Relaxed structures from a DFT study of Hf on W's site at the top of the slip by 1/2[1-11] on (110) in W (Im-3m)

They can include metastable forms and reference structures, such as a clean host or a free molecule. Learned potentials proposed many of the starting structures, and made any amorphous part.

A guest at one site (HfW119), relaxed in r2SCAN with the slip held:
120
Lattice="7.3183 -5.1748 0 1.8296 10.3497 0 0.4574 -1.2937 22.5901" pbc="T T T"
W 5.489 -3.881 1.026
W 1.829 -1.293 1.025
W 4.574 -1.294 1.025
W 7.318 -1.294 1.025
W 0.915 1.294 1.026
W 3.659 1.294 1.026
W 6.404 1.293 1.027
W 2.744 3.881 1.025
W 5.489 3.881 1.024
W 8.233 3.881 1.024
W 1.83 6.468 1.024
W 4.574 6.468 1.027
W 7.319 -5.175 3.267
W 3.66 -2.587 3.265
W 6.403 -2.587 3.266
W 2.745 0 3.266
W 5.489 0 3.264
W 8.234 -0.001 3.267
W 1.829 2.587 3.267
W 4.572 2.588 3.267
W 7.318 2.588 3.264
W 3.66 5.175 3.264
W 6.405 5.174 3.268
W 2.743 7.764 3.267
W 5.489 -3.879 5.501
W 1.834 -1.296 5.501
W 4.574 -1.294 5.503
W 7.314 -1.292 5.5
W 0.915 1.294 5.5
W 3.659 1.292 5.501
W 6.403 1.295 5.499
W 2.741 3.878 5.506
W 5.489 3.881 5.503
W 8.237 3.884 5.507
W 1.829 6.468 5.499
W 4.575 6.467 5.499
W 7.313 -5.192 7.722
W 3.668 -2.591 7.726
W 6.408 -2.591 7.748
W 2.74 0.004 7.748
W 5.481 0.004 7.726
W 8.227 0.009 7.73
W 1.835 2.604 7.722
W 4.574 2.588 7.733
W 7.317 2.583 7.731
W 3.661 5.18 7.731
W 6.403 5.173 7.732
W 2.751 7.754 7.73
W 5.437 -3.891 10.015
W 1.856 -1.389 9.974
W 4.573 -1.293 9.971
W 7.291 -1.198 9.973
W 3.71 1.302 10.015
W 6.401 1.315 9.979
W 2.742 3.9 9.975
W 5.489 3.88 9.972
W 8.235 3.863 9.974
W 4.577 6.446 9.978
W 1.831 6.467 9.991
Hf 0.915 1.296 10.059
W 3.199 -1.273 12.413
W 5.949 -1.313 12.413
W 5.053 1.29 12.444
W 7.776 1.286 12.422
W 1.381 3.86 12.411
W 4.122 3.878 12.412
W 6.855 3.885 12.411
W 3.201 6.477 12.42
W 5.925 6.474 12.443
W 2.278 9.075 12.412
W 6.828 -3.888 12.492
W 2.319 1.299 12.491
W 5.023 -2.578 14.675
W 7.774 -2.582 14.684
W 1.375 -0.006 14.685
W 4.124 -0.008 14.675
W 6.869 -0.006 14.666
W 3.204 2.592 14.672
W 5.949 2.589 14.667
W 8.688 2.588 14.663
W 2.289 5.173 14.663
W 5.028 5.174 14.667
W 7.774 5.171 14.672
W 4.108 7.768 14.667
W 6.858 -3.88 16.904
W 3.202 -1.294 16.906
W 5.947 -1.293 16.906
W 2.289 1.293 16.904
W 5.033 1.293 16.9
W 7.777 1.293 16.899
W 1.375 3.882 16.903
W 4.118 3.882 16.903
W 6.86 3.88 16.903
W 3.2 6.469 16.898
W 5.944 6.469 16.9
W 2.284 9.056 16.903
W 5.031 -2.587 19.14
W 7.776 -2.587 19.139
W 1.371 0 19.139
W 4.116 0 19.14
W 6.861 0 19.138
W 3.203 2.588 19.14
W 5.947 2.587 19.139
W 8.691 2.586 19.139
W 2.287 5.176 19.139
W 5.031 5.175 19.139
W 7.775 5.175 19.14
W 4.116 7.761 19.138
W 6.861 -3.881 21.379
W 3.201 -1.294 21.379
W 5.946 -1.293 21.379
W 2.287 1.294 21.38
W 5.032 1.294 21.38
W 7.776 1.294 21.379
W 1.372 3.881 21.379
W 4.117 3.881 21.379
W 6.86 3.881 21.379
W 3.203 6.468 21.38
W 5.946 6.469 21.38
W 2.287 9.056 21.379

A guest at one site (HfW119), relaxed in r2SCAN with the slip held:
120
Lattice="7.3183 -5.1748 0 1.8296 10.3497 0 0.4574 -1.2937 22.5901" pbc="T T T"
W 5.488 -3.881 1.022
W 1.83 -1.294 1.022
W 4.574 -1.294 1.021
W 7.32 -1.295 1.025
W 0.915 1.294 1.023
W 3.658 1.295 1.025
W 6.403 1.293 1.022
W 2.745 3.882 1.022
W 5.49 3.88 1.025
W 8.233 3.881 1.023
W 1.828 6.47 1.025
W 4.574 6.469 1.021
W 7.318 -5.175 3.258
W 3.659 -2.587 3.262
W 6.4 -2.585 3.259
W 2.748 -0.003 3.259
W 5.49 0.001 3.264
W 8.233 0 3.266
W 1.829 2.586 3.27
W 4.574 2.587 3.266
W 7.319 2.589 3.269
W 3.659 5.174 3.264
W 6.4 5.177 3.26
W 2.747 7.759 3.259
W 5.486 -3.88 5.503
W 1.832 -1.295 5.503
W 4.574 -1.296 5.494
W 7.316 -1.288 5.503
W 0.929 1.313 5.472
W 3.667 1.293 5.502
W 6.399 1.287 5.504
W 2.749 3.888 5.504
W 5.481 3.882 5.501
W 8.219 3.862 5.472
W 1.832 6.462 5.503
W 4.574 6.471 5.495
Hf 7.318 -5.175 7.75
W 3.659 -2.588 7.745
W 6.389 -2.55 7.745
W 2.785 -0.001 7.742
W 5.485 -0.005 7.741
W 8.233 0 7.742
W 1.835 2.594 7.74
W 4.574 2.588 7.74
W 7.312 2.581 7.74
W 3.663 5.179 7.742
W 6.363 5.176 7.742
W 2.759 7.725 7.747
W 5.489 -3.88 9.996
W 1.83 -1.295 9.998
W 4.575 -1.298 10.002
W 7.319 -1.29 9.987
W 0.935 1.307 10.04
W 3.672 1.289 9.988
W 6.397 1.292 9.982
W 2.751 3.883 9.984
W 5.477 3.885 9.989
W 8.214 3.87 10.04
W 1.827 6.464 9.987
W 4.572 6.473 10.003
W 6.851 -3.89 12.447
W 3.202 -1.294 12.434
W 5.945 -1.294 12.428
W 2.286 1.299 12.434
W 5.032 1.292 12.422
W 7.779 1.294 12.42
W 1.369 3.881 12.42
W 4.116 3.883 12.423
W 6.862 3.875 12.436
W 3.203 6.469 12.427
W 5.947 6.469 12.435
W 2.296 9.064 12.448
W 5.031 -2.587 14.671
W 7.776 -2.587 14.67
W 1.374 0 14.674
W 4.117 0 14.668
W 6.862 0 14.665
W 3.202 2.588 14.666
W 5.946 2.587 14.666
W 8.691 2.587 14.67
W 2.286 5.175 14.666
W 5.03 5.175 14.667
W 7.775 5.176 14.675
W 4.117 7.762 14.672
W 6.861 -3.881 16.902
W 3.202 -1.294 16.901
W 5.947 -1.293 16.9
W 2.288 1.295 16.901
W 5.032 1.294 16.899
W 7.775 1.293 16.9
W 1.373 3.881 16.899
W 4.116 3.881 16.899
W 6.86 3.88 16.9
W 3.201 6.468 16.9
W 5.945 6.469 16.902
W 2.287 9.056 16.902
W 5.032 -2.587 19.137
W 7.776 -2.586 19.137
W 1.372 0 19.137
W 4.118 0 19.137
W 6.861 0 19.135
W 3.202 2.587 19.136
W 5.946 2.588 19.137
W 8.689 2.587 19.137
W 2.287 5.174 19.137
W 5.031 5.174 19.137
W 7.776 5.175 19.137
W 4.116 7.762 19.137
W 6.861 -3.881 21.376
W 3.202 -1.294 21.376
W 5.946 -1.294 21.378
W 2.288 1.294 21.377
W 5.031 1.294 21.375
W 7.776 1.294 21.377
W 1.372 3.881 21.375
W 4.116 3.881 21.378
W 6.861 3.881 21.376
W 3.201 6.469 21.376
W 5.946 6.469 21.376
W 2.287 9.056 21.377

A guest at one site (HfW119), relaxed in r2SCAN with the slip held:
120
Lattice="7.3183 -5.1748 0 1.8296 10.3497 0 0.4574 -1.2937 22.5901" pbc="T T T"
W 5.485 -3.879 1.017
W 1.833 -1.296 1.017
W 4.574 -1.294 1.019
W 7.315 -1.291 1.017
W 0.915 1.294 1.016
W 3.663 1.292 1.017
W 6.405 1.295 1.022
W 2.744 3.88 1.027
W 5.489 3.881 1.024
W 8.234 3.883 1.027
W 1.829 6.469 1.025
W 4.573 6.467 1.022
W 7.304 -5.195 3.235
W 1.844 2.607 3.235
W 3.66 -2.586 3.257
W 6.402 -2.586 3.264
W 2.746 -0.001 3.264
W 5.488 -0.001 3.257
W 8.231 0.006 3.266
W 4.581 2.587 3.265
W 7.313 2.581 3.268
W 3.664 5.181 3.268
W 6.396 5.175 3.266
W 2.747 7.756 3.266
W 5.448 -3.879 5.509
W 1.844 -1.33 5.511
W 4.574 -1.294 5.51
W 7.303 -1.257 5.511
Hf 0.915 1.294 5.513
W 3.7 1.292 5.509
W 6.4 1.289 5.509
W 2.749 3.887 5.51
W 5.489 3.881 5.51
W 8.228 3.875 5.51
W 1.829 6.468 5.51
W 4.577 6.473 5.509
W 8.23 0.006 7.749
W 4.583 2.586 7.749
W 7.313 2.581 7.746
W 3.664 5.181 7.746
W 6.395 5.176 7.749
W 2.748 7.756 7.749
W 7.303 -5.193 7.785
W 3.658 -2.585 7.759
W 6.401 -2.586 7.754
W 2.747 -0.001 7.754
W 5.489 -0.002 7.759
W 1.845 2.605 7.785
W 5.482 -3.875 10.003
W 1.831 -1.294 10
W 4.574 -1.294 9.995
W 7.317 -1.294 9.999
W 0.914 1.294 10.006
W 3.666 1.288 10.003
W 6.406 1.293 9.993
W 2.743 3.881 9.979
W 5.488 3.881 9.984
W 8.234 3.882 9.979
W 1.829 6.469 9.987
W 4.572 6.469 9.993
W 6.862 -3.881 12.434
W 3.204 -1.291 12.431
W 5.944 -1.296 12.431
W 2.287 1.294 12.433
W 5.032 1.295 12.431
W 7.775 1.294 12.425
W 1.372 3.882 12.422
W 4.116 3.878 12.418
W 6.862 3.884 12.419
W 3.202 6.469 12.425
W 5.946 6.467 12.431
W 2.288 9.056 12.422
W 5.031 -2.587 14.668
W 7.776 -2.587 14.667
W 1.372 0 14.667
W 4.117 0 14.668
W 6.862 -0.001 14.666
W 3.202 2.589 14.666
W 5.946 2.588 14.663
W 8.69 2.588 14.664
W 2.288 5.174 14.663
W 5.031 5.175 14.664
W 7.776 5.174 14.665
W 4.115 7.763 14.665
W 6.861 -3.881 16.898
W 3.201 -1.294 16.898
W 5.946 -1.293 16.898
W 2.287 1.294 16.897
W 5.033 1.294 16.897
W 7.776 1.294 16.895
W 1.372 3.882 16.897
W 4.117 3.881 16.896
W 6.86 3.881 16.897
W 3.202 6.468 16.897
W 5.945 6.468 16.897
W 2.287 9.056 16.897
W 5.031 -2.587 19.134
W 7.776 -2.587 19.134
W 1.372 0 19.135
W 4.116 0 19.134
W 6.861 0 19.135
W 3.202 2.588 19.134
W 5.946 2.587 19.132
W 8.69 2.587 19.134
W 2.287 5.175 19.132
W 5.031 5.175 19.135
W 7.776 5.174 19.133
W 4.116 7.762 19.134
W 6.861 -3.881 21.374
W 3.202 -1.294 21.373
W 5.946 -1.294 21.372
W 2.287 1.294 21.375
W 5.03 1.295 21.376
W 7.775 1.293 21.374
W 1.374 3.88 21.376
W 4.117 3.882 21.374
W 6.862 3.88 21.376
W 3.2 6.469 21.377
W 5.946 6.469 21.372
W 2.286 9.056 21.375

A guest at one site (HfW119), relaxed in r2SCAN with the slip held:
120
Lattice="7.3183 -5.1748 0 1.8296 10.3497 0 0.4574 -1.2937 22.5901" pbc="T T T"
W 5.486 -3.88 1.02
W 1.832 -1.296 1.021
W 4.573 -1.295 1.014
W 7.316 -1.287 1.023
W 0.928 1.314 0.992
W 3.666 1.294 1.022
W 6.399 1.288 1.025
W 2.749 3.887 1.025
W 5.482 3.881 1.022
W 8.22 3.862 0.992
W 1.832 6.462 1.023
W 4.575 6.47 1.014
Hf 7.318 -5.175 3.271
W 3.659 -2.587 3.271
W 6.388 -2.55 3.271
W 2.786 -0.002 3.27
W 5.485 -0.004 3.272
W 8.233 0 3.271
W 1.835 2.593 3.272
W 4.574 2.588 3.272
W 7.313 2.581 3.271
W 3.662 5.179 3.272
W 6.362 5.177 3.27
W 2.76 7.725 3.272
W 5.487 -3.88 5.518
W 1.832 -1.295 5.518
W 4.574 -1.295 5.525
W 7.316 -1.288 5.516
W 0.93 1.314 5.547
W 3.667 1.294 5.516
W 6.398 1.287 5.514
W 2.75 3.888 5.514
W 5.481 3.881 5.516
W 8.218 3.862 5.547
W 1.832 6.462 5.516
W 4.574 6.47 5.525
W 8.233 0 7.749
W 1.83 2.587 7.746
W 4.574 2.587 7.749
W 7.319 2.588 7.746
W 7.318 -5.175 7.757
W 3.659 -2.587 7.755
W 6.401 -2.584 7.757
W 2.748 -0.003 7.757
W 5.489 0.001 7.751
W 3.659 5.174 7.751
W 6.399 5.178 7.756
W 2.747 7.759 7.757
W 5.488 -3.881 9.991
W 1.829 -1.294 9.992
W 4.575 -1.294 9.995
W 7.319 -1.294 9.987
W 0.915 1.295 9.99
W 3.658 1.296 9.989
W 6.403 1.293 9.993
W 2.745 3.882 9.992
W 5.49 3.878 9.988
W 8.232 3.88 9.99
W 1.829 6.469 9.988
W 4.573 6.469 9.994
W 6.861 -3.881 12.424
W 3.201 -1.295 12.425
W 5.947 -1.293 12.424
W 2.288 1.292 12.425
W 5.031 1.293 12.424
W 7.775 1.295 12.425
W 1.372 3.88 12.424
W 4.116 3.882 12.424
W 6.86 3.883 12.424
W 3.201 6.468 12.424
W 5.946 6.47 12.425
W 2.287 9.056 12.424
W 5.032 -2.587 14.663
W 7.776 -2.587 14.663
W 1.372 0 14.663
W 4.117 0 14.663
W 6.861 0 14.662
W 3.202 2.587 14.662
W 5.945 2.588 14.663
W 8.69 2.588 14.663
W 2.287 5.175 14.663
W 5.031 5.175 14.663
W 7.776 5.175 14.663
W 4.116 7.762 14.664
W 6.861 -3.881 16.894
W 3.201 -1.293 16.894
W 5.946 -1.294 16.896
W 2.287 1.294 16.894
W 5.032 1.293 16.893
W 7.776 1.294 16.895
W 1.372 3.881 16.893
W 4.116 3.881 16.896
W 6.861 3.881 16.894
W 3.201 6.469 16.894
W 5.946 6.469 16.894
W 2.287 9.056 16.895
W 5.031 -2.587 19.129
W 7.777 -2.588 19.133
W 1.372 0 19.132
W 4.115 0.001 19.133
W 6.861 0 19.131
W 3.202 2.588 19.131
W 5.947 2.587 19.133
W 8.69 2.587 19.132
W 2.286 5.176 19.133
W 5.031 5.175 19.129
W 7.775 5.175 19.131
W 4.117 7.762 19.131
W 6.857 -3.878 21.368
W 3.205 -1.296 21.368
W 5.947 -1.293 21.373
W 2.286 1.293 21.377
W 5.031 1.294 21.376
W 7.776 1.294 21.377
W 1.372 3.881 21.376
W 4.116 3.88 21.373
W 6.857 3.883 21.368
W 3.205 6.466 21.368
W 5.946 6.469 21.37
W 2.287 9.056 21.366

A guest at one site (HfW119), relaxed in r2SCAN with the slip held:
120
Lattice="7.3183 -5.1748 0 1.8296 10.3497 0 0.4574 -1.2937 22.5901" pbc="T T T"
W 5.448 -3.879 1.027
W 1.845 -1.331 1.028
W 4.574 -1.294 1.028
W 7.303 -1.256 1.028
Hf 0.915 1.294 1.028
W 3.7 1.292 1.027
W 6.4 1.289 1.028
W 2.749 3.888 1.028
W 5.489 3.881 1.028
W 8.229 3.875 1.028
W 1.829 6.468 1.028
W 4.577 6.473 1.028
W 7.304 -5.194 3.307
W 3.659 -2.586 3.285
W 6.401 -2.586 3.279
W 2.747 -0.002 3.279
W 5.488 -0.001 3.285
W 8.231 0.007 3.277
W 1.844 2.607 3.306
W 4.581 2.587 3.277
W 7.314 2.581 3.275
W 3.664 5.181 3.275
W 6.397 5.175 3.277
W 2.747 7.756 3.277
W 5.485 -3.879 5.521
W 1.832 -1.296 5.522
W 4.574 -1.294 5.52
W 7.316 -1.291 5.522
W 0.915 1.294 5.523
W 3.663 1.292 5.521
W 6.404 1.295 5.517
W 2.743 3.88 5.512
W 5.489 3.881 5.514
W 8.234 3.882 5.512
W 1.83 6.468 5.515
W 4.573 6.467 5.517
W 7.318 -5.175 7.749
W 8.234 -0.001 7.747
W 1.83 2.588 7.75
W 4.573 2.589 7.747
W 7.318 2.587 7.75
W 6.405 5.173 7.747
W 2.743 7.763 7.747
W 3.659 -2.587 7.752
W 6.403 -2.587 7.751
W 2.745 0 7.751
W 5.489 0 7.752
W 3.659 5.176 7.75
W 5.489 -3.882 9.988
W 1.829 -1.294 9.989
W 4.574 -1.294 9.989
W 7.319 -1.292 9.989
W 0.914 1.293 9.988
W 3.659 1.295 9.989
W 6.403 1.295 9.986
W 2.745 3.88 9.989
W 5.489 3.881 9.991
W 8.233 3.88 9.989
W 1.829 6.469 9.991
W 4.574 6.467 9.986
W 6.861 -3.88 12.422
W 3.202 -1.294 12.422
W 5.946 -1.294 12.422
W 2.287 1.294 12.422
W 5.032 1.294 12.422
W 7.777 1.292 12.421
W 1.372 3.881 12.423
W 4.116 3.882 12.422
W 6.861 3.881 12.424
W 3.201 6.469 12.423
W 5.945 6.468 12.421
W 2.286 9.056 12.423
W 5.031 -2.588 14.66
W 7.776 -2.587 14.66
W 1.372 0 14.661
W 4.116 0.001 14.66
W 6.861 0 14.662
W 3.201 2.588 14.661
W 5.946 2.587 14.659
W 8.69 2.587 14.661
W 2.287 5.175 14.659
W 5.031 5.175 14.662
W 7.776 5.174 14.66
W 4.116 7.762 14.66
W 6.861 -3.881 16.891
W 3.202 -1.294 16.891
W 5.946 -1.294 16.89
W 2.287 1.294 16.893
W 5.03 1.295 16.894
W 7.775 1.293 16.891
W 1.373 3.88 16.894
W 4.117 3.881 16.892
W 6.862 3.88 16.894
W 3.201 6.469 16.894
W 5.946 6.469 16.89
W 2.287 9.056 16.893
W 5.032 -2.587 19.126
W 7.772 -2.585 19.125
W 1.372 0 19.124
W 4.12 -0.002 19.125
W 6.862 0.002 19.13
W 3.2 2.586 19.135
W 5.946 2.587 19.132
W 8.692 2.589 19.135
W 2.287 5.175 19.132
W 5.03 5.173 19.13
W 7.772 5.177 19.125
W 4.12 7.759 19.125
W 2.301 1.313 21.343
W 2.272 9.035 21.342
W 6.859 -3.879 21.371
W 3.204 -1.295 21.372
W 5.945 -1.295 21.365
W 5.038 1.294 21.373
W 7.771 1.287 21.376
W 1.37 3.888 21.374
W 4.121 3.888 21.376
W 6.854 3.881 21.374
W 3.204 6.462 21.373
W 5.947 6.47 21.365
